Relaxed crystal structures

TeSeO6 (R-3), relaxed in r2SCAN:
{"group": "R-3", "cell": {"a": 4.786, "c": 12.638}, "sites": [["Te", "3a", 0, 0, 0], ["Se", "3b", 0, 0, 0.5], ["O", "18f", 0.0336, 0.349, 0.0861]]}

KAgO2 (Pmmm), relaxed in r2SCAN:
{"group": "Pmmm", "cell": {"a": 2.983, "b": 3.578, "c": 5.867}, "sites": [["Ag", "1a", 0, 0, 0], ["K", "1g", 0, 0.5, 0.5], ["O", "2s", 0.5, 0, 0.2291]]}

TeO3 (P6322), relaxed in r2SCAN:
{"group": "P6_322", "cell": {"a": 4.769, "c": 4.45}, "sites": [["Te", "2c", "1/3", "2/3", 0.25], ["O", "6g", 0.3394, 0, 0]]}
